Relaxed structures from a DFT study of interstitial Zn at the As core of the 90° Shockley partial in GaAs (F-43m)

They can include metastable forms and reference structures, such as a clean host or a free molecule. Learned potentials proposed many of the starting structures, and made any amorphous part.

The defect in the dipole's cell (As288Ga288Zn, charge +2), relaxed in r2SCAN:
577
Lattice="19.6274 -19.6999 0.0151 21.968 19.6999 -0.0305 0 0 16.0337" pbc="T T T"
As 10.972 -10.293 0.006
As 17.962 -10.264 0.004
As 24.884 -10.222 0.002
Ga 20.283 -9.44 0.004
As 20.319 -6.982 0.008
As 27.216 -6.968 0.006
Ga 15.697 -6.162 0
Ga 22.636 -6.154 0.008
Ga 29.524 -6.179 0.021
Ga 8.605 -6.134 0.009
As 36.296 -3.848 0.01
As 8.518 -3.67 0.012
As 15.82 -3.701 0
As 22.746 -3.697 0.011
As 29.606 -3.717 0.036
Ga 3.832 -2.871 0.004
Ga 18.179 -2.884 0.007
Ga 25.06 -2.862 0.013
As 38.36 -0.454 -0.008
As 18.502 -0.436 0.007
As 25.31 -0.406 0.015
Ga 1.145 0.423 0.006
Ga 20.823 0.422 -0.004
Ga 27.609 0.474 0.029
As 35.427 2.761 -0.006
As 21.12 2.867 0.002
As 28.056 2.884 0.012
As 14.343 3.001 -0.003
Ga 16.634 3.749 -0.001
Ga 23.447 3.712 0.006
As 30.56 6.093 0.016
As 16.706 6.181 0.005
As 23.569 6.165 -0.001
Ga 32.911 6.907 -0.016
Ga 19.003 6.985 -0.003
Ga 25.894 6.986 0.004
As 12.136 9.427 -0.014
As 19.03 9.428 -0.002
As 25.943 9.444 -0.006
Ga 14.437 10.21 0.018
Ga 21.326 10.26 -0.011
Ga 28.269 10.26 0.001
As 21.297 12.714 -0.018
As 28.253 12.725 -0.015
Ga 16.725 13.424 -0.003
Ga 23.598 13.541 -0.02
Ga 18.903 16.778 -0.014
As 3.492 -0.415 0.057
Ga 7.906 0.429 0.064
Ga 30.456 3.61 0.072
As 14.424 12.647 0.052
Ga 31.931 -3.011 0.202
Ga 13.892 0.618 0.249
As 32.488 -0.634 0.758
Ga 11.619 0.621 1.334
As 34.785 -0.664 1.771
Ga 12.178 -6.077 1.942
As 12.237 -3.587 1.86
As 10.959 2.939 1.903
As 16.987 -16.828 1.999
Ga 19.289 -15.982 2.005
As 19.168 -13.534 2.005
As 26.044 -13.494 1.99
Ga 14.461 -12.764 2.007
Ga 21.473 -12.708 2.005
As 14.461 -10.281 2.003
As 21.439 -10.256 2.006
As 28.309 -10.245 1.993
Ga 30.619 -9.496 2.003
Ga 9.815 -9.416 2.016
Ga 16.796 -9.448 2.011
Ga 23.742 -9.425 2.009
As 30.616 -7.071 2.01
As 16.837 -6.979 2.019
As 23.772 -6.974 2.009
As 9.833 -6.92 2.006
Ga 19.173 -6.164 2.015
Ga 26.078 -6.164 2.007
As 5.04 -3.673 2.017
As 19.292 -3.703 2.025
As 26.167 -3.708 2.007
Ga 35.149 -3.08 2.01
Ga 21.627 -2.867 2.017
Ga 28.47 -2.914 2.02
Ga 14.67 -2.834 1.985
As 28.741 -0.454 1.96
As 21.886 -0.414 2.025
Ga 17.47 0.421 2.029
Ga 24.208 0.442 2.013
Ga 39.373 0.433 2
As 4.24 2.878 1.995
As 17.7 2.869 2.006
As 24.581 2.882 2.016
Ga 34.137 3.55 1.988
Ga 20.007 3.698 2.009
Ga 26.941 3.709 2.041
Ga 6.489 3.77 1.96
Ga 13.205 3.828 1.978
As 20.121 6.149 2.003
As 34.09 6.05 1.98
As 13.264 6.244 2.004
As 27.057 6.165 2.014
Ga 29.413 6.945 2.031
Ga 8.701 7.026 1.951
Ga 15.573 6.983 2.008
Ga 22.427 6.988 2.004
As 15.586 9.416 2.018
As 22.474 9.444 1.997
As 29.455 9.429 2.003
Ga 17.884 10.219 2.008
Ga 24.786 10.274 1.997
As 17.862 12.66 2.01
As 24.772 12.733 1.988
Ga 20.143 13.509 1.993
Ga 27.088 13.565 1.991
As 20.052 15.961 1.987
Ga 22.325 16.808 1.979
As 22.047 19.269 1.991
Ga 32.912 -6.32 2.105
Ga 7.359 -2.81 2.055
As 15.167 -0.412 2.068
Ga 4.658 0.436 2.053
As 31.669 2.779 2.087
As 32.888 -3.896 2.223
As 7.045 -0.351 2.195
Ga 31.004 0.411 2.407
As 11.752 -0.373 3.669
Ga 11.175 -2.776 3.916
As 38.139 -0.44 3.908
Ga 27.638 0.404 3.941
Ga 35.759 0.402 3.854
Ga 9.854 3.821 3.935
As 9.842 6.247 3.949
As 20.445 -16.822 4.011
Ga 22.73 -15.98 4.012
As 15.676 -13.55 4.005
As 22.617 -13.535 4.011
Ga 17.997 -12.721 4.008
Ga 24.906 -12.709 4.008
As 10.98 -10.277 4.015
As 17.972 -10.263 4.01
As 24.867 -10.265 4.011
Ga 27.162 -9.466 4.003
Ga 13.303 -9.406 3.999
Ga 20.29 -9.441 4.011
As 20.329 -6.984 4.013
As 27.163 -7.034 4.011
As 13.325 -6.915 3.982
Ga 29.474 -6.324 4.012
Ga 22.643 -6.153 4.013
Ga 15.68 -6.126 4.021
Ga 8.68 -6.028 4.017
As 29.464 -3.908 4.003
As 36.28 -3.794 4.029
As 15.77 -3.656 4.034
As 22.758 -3.697 4.014
As 8.704 -3.515 4.022
Ga 3.814 -2.882 4.013
Ga 18.15 -2.862 4.026
Ga 25.072 -2.868 4.011
As 3.494 -0.424 4.02
As 25.327 -0.415 3.999
Ga 1.177 0.432 4.005
As 28.124 2.835 4.028
As 35.421 2.84 3.968
As 14.278 2.883 3.966
As 21.122 2.87 4.016
As 7.572 2.998 3.987
Ga 16.576 3.688 4.005
Ga 23.449 3.717 4.016
Ga 37.758 3.693 3.964
As 16.678 6.137 4.01
As 23.577 6.174 4.008
Ga 32.932 6.93 3.994
Ga 12.136 7.028 4.007
Ga 18.981 6.953 4.007
Ga 25.904 7.007 4.01
As 19.022 9.4 4.006
As 12.131 9.452 4.012
As 25.964 9.47 4
Ga 14.449 10.185 4.033
Ga 21.316 10.245 4.002
Ga 28.297 10.301 3.997
As 21.295 12.699 3.996
As 28.311 12.783 3.988
Ga 16.714 13.459 4.014
Ga 23.592 13.53 3.991
As 23.489 15.984 3.984
Ga 18.89 16.806 3.973
As 18.468 -0.414 4.083
Ga 14.052 0.419 4.061
Ga 20.812 0.424 4.052
Ga 30.55 3.614 4.1
As 30.583 6.099 4.052
As 14.443 12.609 4.067
Ga 31.684 -3.047 4.207
Ga 8.062 0.616 4.256
As 31.15 -0.639 4.717
Ga 10.329 0.618 5.355
As 28.868 -0.607 5.794
As 34.828 -0.489 5.878
Ga 39.286 0.417 5.923
As 10.938 2.939 5.917
As 16.967 -16.831 6.004
Ga 19.276 -15.993 6.013
As 19.161 -13.54 6.017
As 26.043 -13.491 6.026
Ga 14.508 -12.71 6.009
Ga 21.467 -12.717 6.018
As 21.433 -10.263 6.019
As 14.486 -10.243 6.001
As 28.311 -10.245 6.008
Ga 30.614 -9.471 6.034
Ga 9.817 -9.409 6.019
Ga 16.817 -9.43 6.013
Ga 23.735 -9.435 6.014
As 16.857 -6.97 6.011
As 23.761 -6.987 6.019
As 30.611 -7.042 6.041
As 9.833 -6.916 6.021
Ga 19.19 -6.156 6.017
Ga 26.067 -6.191 6.018
Ga 12.177 -6.073 6.006
As 5.024 -3.698 6.008
As 19.313 -3.699 6.017
As 26.135 -3.745 6.021
As 12.229 -3.58 6.003
Ga 28.437 -3.013 5.993
Ga 35.105 -2.956 5.995
Ga 21.651 -2.865 6.022
Ga 7.335 -2.836 6.011
As 21.962 -0.417 6.03
Ga 4.516 0.444 6.04
Ga 24.288 0.442 6.019
As 4.237 2.892 6.006
As 17.676 2.863 6.018
As 24.597 2.887 6.014
Ga 13.227 3.735 5.976
Ga 19.993 3.689 6.014
Ga 26.954 3.705 6.001
Ga 34.237 3.68 6.009
Ga 6.5 3.773 6.019
As 20.114 6.143 6.013
As 34.155 6.143 5.993
As 13.252 6.178 5.999
As 27.062 6.166 6.008
Ga 8.706 7.02 5.971
Ga 15.557 6.954 6.016
Ga 22.422 6.982 6.008
Ga 29.405 6.982 6.022
As 15.585 9.388 6.03
As 22.472 9.437 6.005
As 29.452 9.455 6.006
Ga 17.88 10.207 6.007
Ga 24.783 10.265 6.001
As 17.866 12.649 6.001
As 24.766 12.722 5.994
Ga 20.139 13.521 5.994
Ga 27.081 13.545 5.987
As 20.043 15.979 5.979
Ga 22.32 16.823 5.982
As 22.015 19.283 5.959
Ga 32.915 -6.298 6.073
As 32.888 -3.865 6.131
Ga 14.636 -2.802 6.061
As 6.808 -0.413 6.098
Ga 17.305 0.423 6.082
As 31.905 2.822 6.102
As 14.912 -0.348 6.202
Ga 32.591 0.438 6.355
As 10.202 -0.4 7.678
Ga 35.959 0.375 7.848
Ga 10.838 -2.801 7.92
Ga 27.895 0.43 7.947
Ga 9.868 3.79 7.936
As 20.439 -16.823 8.019
Ga 22.726 -15.983 8.025
As 15.68 -13.54 8.017
As 22.623 -13.53 8.023
Ga 17.999 -12.712 8.023
Ga 24.904 -12.666 8.019
As 10.983 -10.262 8.027
As 17.972 -10.253 8.023
As 24.882 -10.225 8.021
Ga 13.316 -9.429 8.01
Ga 20.291 -9.432 8.024
Ga 27.185 -9.421 8.012
As 13.357 -6.954 7.99
As 20.33 -6.974 8.027
As 27.21 -6.974 8.024
Ga 15.705 -6.152 8.019
Ga 29.516 -6.186 8.042
Ga 8.609 -6.133 8.028
Ga 22.649 -6.148 8.027
As 36.267 -3.813 7.973
As 8.521 -3.668 8.033
As 15.826 -3.693 8.019
As 22.771 -3.688 8.028
As 29.575 -3.728 8.035
Ga 3.837 -2.869 8.022
Ga 18.187 -2.878 8.027
Ga 25.094 -2.856 8.026
As 18.509 -0.431 8.025
As 25.497 -0.413 7.96
As 38.262 -0.447 7.952
Ga 1.15 0.426 8.017
Ga 20.835 0.422 8.013
As 35.447 2.81 7.992
As 7.623 2.897 8.003
As 21.121 2.868 8.016
As 28.167 2.872 7.977
As 14.337 3.002 8.016
Ga 30.568 3.649 8.037
Ga 23.448 3.714 8.009
Ga 37.758 3.702 7.991
Ga 16.629 3.751 8.019
As 30.589 6.126 8.011
As 9.836 6.22 7.971
As 16.702 6.182 8.025
As 23.569 6.167 8.012
Ga 32.936 6.95 7.997
Ga 12.134 6.998 8.002
Ga 18.999 6.984 8.015
Ga 25.896 6.987 8.006
As 12.132 9.428 8.014
As 19.031 9.426 8.014
As 25.945 9.446 8.006
Ga 14.441 10.189 8.03
Ga 21.326 10.262 8.007
Ga 28.269 10.269 8.008
As 21.301 12.715 7.999
As 28.255 12.732 8
Ga 16.711 13.447 7.991
Ga 23.6 13.544 7.997
As 23.503 15.999 7.986
Ga 18.882 16.789 7.979
As 3.498 -0.413 8.072
Ga 7.91 0.432 8.089
As 14.429 12.619 8.053
Ga 31.898 -3.03 8.188
Ga 13.887 0.619 8.267
As 32.478 -0.632 8.596
Ga 11.613 0.622 9.366
As 34.763 -0.651 9.709
As 12.239 -3.586 9.881
As 10.957 2.941 9.925
As 16.985 -16.83 10.014
Ga 19.287 -15.983 10.026
As 19.168 -13.534 10.026
As 26.044 -13.49 10.009
Ga 14.467 -12.758 10.022
Ga 21.473 -12.705 10.026
As 14.467 -10.275 10.021
As 21.444 -10.252 10.026
As 28.308 -10.237 10.015
Ga 30.612 -9.478 10.03
Ga 9.819 -9.411 10.037
Ga 16.801 -9.443 10.029
Ga 23.747 -9.418 10.029
As 16.843 -6.974 10.037
As 23.783 -6.966 10.03
As 30.61 -7.047 10.043
As 9.834 -6.916 10.029
Ga 19.181 -6.159 10.032
Ga 12.181 -6.076 9.963
Ga 26.091 -6.15 10.029
As 5.04 -3.673 10.036
As 19.307 -3.698 10.041
As 26.195 -3.692 10.031
Ga 35.14 -3.071 9.986
Ga 21.647 -2.862 10.03
Ga 28.505 -2.894 10.043
Ga 14.671 -2.833 10.002
As 21.952 -0.412 10.01
As 28.822 -0.435 10.026
Ga 17.469 0.423 10.042
Ga 24.306 0.433 9.962
Ga 39.333 0.424 9.958
As 4.24 2.88 10.014
As 17.7 2.872 10.023
As 24.603 2.88 10.001
Ga 34.144 3.562 9.987
Ga 20.007 3.7 10.021
Ga 26.964 3.693 9.988
Ga 6.489 3.774 9.981
Ga 13.203 3.829 9.999
As 34.098 6.061 9.993
As 13.263 6.245 10.025
As 20.121 6.151 10.019
As 27.066 6.157 10.002
Ga 8.7 7.032 9.972
Ga 15.572 6.985 10.03
Ga 22.428 6.989 10.016
Ga 29.409 6.971 10.011
As 15.584 9.418 10.04
As 22.474 9.445 10.013
As 29.454 9.448 10.009
Ga 17.881 10.224 10.015
Ga 24.787 10.273 10.01
As 17.857 12.666 10.003
As 24.772 12.733 10.005
Ga 20.137 13.515 10.001
Ga 27.088 13.564 10.009
As 20.041 15.967 9.981
Ga 22.316 16.811 9.984
As 22.02 19.27 9.98
Ga 32.921 -6.341 10.093
Ga 7.358 -2.809 10.075
As 15.166 -0.411 10.084
Ga 4.657 0.437 10.073
As 31.678 2.836 10.084
As 32.904 -3.932 10.178
As 7.044 -0.35 10.216
Ga 31.098 0.456 10.269
As 11.759 -0.376 11.692
Ga 35.768 0.348 11.837
Ga 11.175 -2.777 11.935
As 38.165 -0.446 11.898
As 20.445 -16.821 12.027
Ga 22.731 -15.977 12.031
As 15.661 -13.574 12.022
As 22.623 -13.528 12.029
Ga 17.986 -12.732 12.029
Ga 24.913 -12.693 12.027
As 10.98 -10.289 12.037
As 17.966 -10.273 12.028
As 24.882 -10.245 12.03
Ga 13.3 -9.415 12.019
Ga 20.287 -9.444 12.03
Ga 27.179 -9.428 12.023
As 20.331 -6.986 12.031
As 27.198 -6.985 12.035
As 13.325 -6.922 12.001
Ga 29.504 -6.217 12.047
Ga 15.679 -6.129 12.037
Ga 22.647 -6.15 12.032
Ga 8.678 -6.028 12.038
As 29.553 -3.773 12.049
As 36.287 -3.811 12.005
As 15.773 -3.658 12.05
As 22.771 -3.694 12.033
As 8.703 -3.514 12.043
Ga 3.805 -2.883 12.028
Ga 18.153 -2.863 12.037
Ga 25.091 -2.865 12.034
As 3.476 -0.425 12.029
As 25.326 -0.408 12.005
Ga 1.154 0.428 12.004
Ga 20.837 0.421 12.036
Ga 27.624 0.449 11.968
As 35.398 2.781 11.966
As 14.281 2.882 11.984
As 21.131 2.868 12.021
As 28.083 2.878 12.025
As 7.572 3 12.005
Ga 16.578 3.692 12.024
Ga 23.46 3.709 12.011
Ga 30.472 3.702 12.042
Ga 37.74 3.667 11.985
Ga 9.852 3.824 11.956
As 16.679 6.141 12.031
As 23.582 6.167 12.014
As 30.558 6.157 12.045
As 9.844 6.25 11.967
Ga 32.929 6.913 12.008
Ga 12.136 7.034 12.025
Ga 18.982 6.959 12.022
Ga 25.909 6.996 12.009
As 19.018 9.407 12.018
As 12.132 9.459 12.029
As 25.965 9.462 12.01
Ga 21.315 10.248 12.016
Ga 28.295 10.297 12.015
As 21.287 12.702 12.008
As 28.31 12.781 12.007
Ga 16.716 13.451 12.01
Ga 23.586 13.53 12.005
As 23.478 15.985 11.995
Ga 18.892 16.801 11.976
As 18.484 -0.415 12.084
Ga 14.056 0.418 12.08
Ga 14.446 10.2 12.054
As 14.437 12.626 12.084
Ga 31.82 -2.966 12.153
As 32.273 -0.561 12.175
Ga 8.063 0.618 12.279
Ga 10.326 0.617 13.368
Ga 30.702 0.493 13.642
Ga 39.287 0.403 13.938
As 10.94 2.937 13.933
As 16.959 -16.845 14.021
Ga 19.27 -15.999 14.029
As 19.159 -13.545 14.033
As 26.047 -13.486 14.042
Ga 14.457 -12.782 14.026
Ga 21.466 -12.715 14.035
As 14.458 -10.295 14.018
As 21.437 -10.26 14.036
As 28.318 -10.233 14.024
Ga 16.794 -9.46 14.029
Ga 30.619 -9.451 14.046
Ga 9.815 -9.418 14.038
Ga 23.74 -9.424 14.031
As 16.843 -6.992 14.027
As 23.772 -6.973 14.038
As 9.832 -6.923 14.039
Ga 19.178 -6.169 14.032
Ga 26.079 -6.159 14.04
Ga 12.175 -6.078 14.023
As 5.017 -3.701 14.024
As 19.303 -3.709 14.03
As 12.229 -3.584 14.02
Ga 35.201 -3.033 14.035
Ga 21.64 -2.872 14.033
Ga 7.327 -2.833 14.027
As 35.195 -0.596 13.981
As 28.579 -0.465 14.046
As 21.936 -0.421 14.035
Ga 24.251 0.445 14.025
As 4.238 2.892 14.021
As 17.684 2.861 14.031
As 24.578 2.887 14.029
Ga 34.178 3.504 14.008
Ga 13.229 3.734 13.993
Ga 20.002 3.687 14.025
Ga 26.922 3.722 14.026
Ga 6.499 3.776 14.035
As 34.085 6.017 14.014
As 20.118 6.143 14.026
As 13.255 6.176 14.012
As 27.05 6.176 14.027
Ga 8.709 7.029 13.986
Ga 15.556 6.963 14.035
Ga 22.428 6.977 14.021
As 22.471 9.433 14.019
As 29.447 9.451 14.029
Ga 17.88 10.211 14.023
Ga 24.784 10.258 14.015
As 17.86 12.652 14.015
As 24.762 12.718 14.008
Ga 20.135 13.52 14.011
Ga 27.077 13.541 14.005
As 20.034 15.977 13.995
Ga 22.313 16.819 13.998
As 22.017 19.28 13.975
As 30.627 -7.017 14.055
Ga 32.925 -6.252 14.098
As 32.925 -3.814 14.15
As 26.174 -3.705 14.052
Ga 28.49 -2.938 14.052
Ga 14.636 -2.804 14.076
As 6.794 -0.411 14.111
Ga 4.502 0.44 14.052
Ga 17.316 0.42 14.089
As 31.633 2.759 14.081
Ga 29.393 6.979 14.053
As 15.582 9.401 14.051
As 14.922 -0.349 14.216
Zn 33.032 0.08 14.548
As 10.198 -0.4 15.687
Ga 10.834 -2.799 15.933
Ga 9.868 3.791 15.95
As 20.438 -16.825 16.034
Ga 22.726 -15.984 16.039
As 15.665 -13.559 16.035
As 22.625 -13.53 16.038
Ga 17.989 -12.723 16.036
Ga 24.905 -12.664 16.034
Ga 13.303 -9.449 16.023
Ga 27.188 -9.416 16.027
As 13.35 -6.969 16.005
Ga 36.078 0.355 16
As 7.625 2.896 16.016
Ga 37.743 3.686 16.002
As 9.838 6.221 15.984
Ga 12.137 6.997 16.013
As 23.498 15.997 16.003
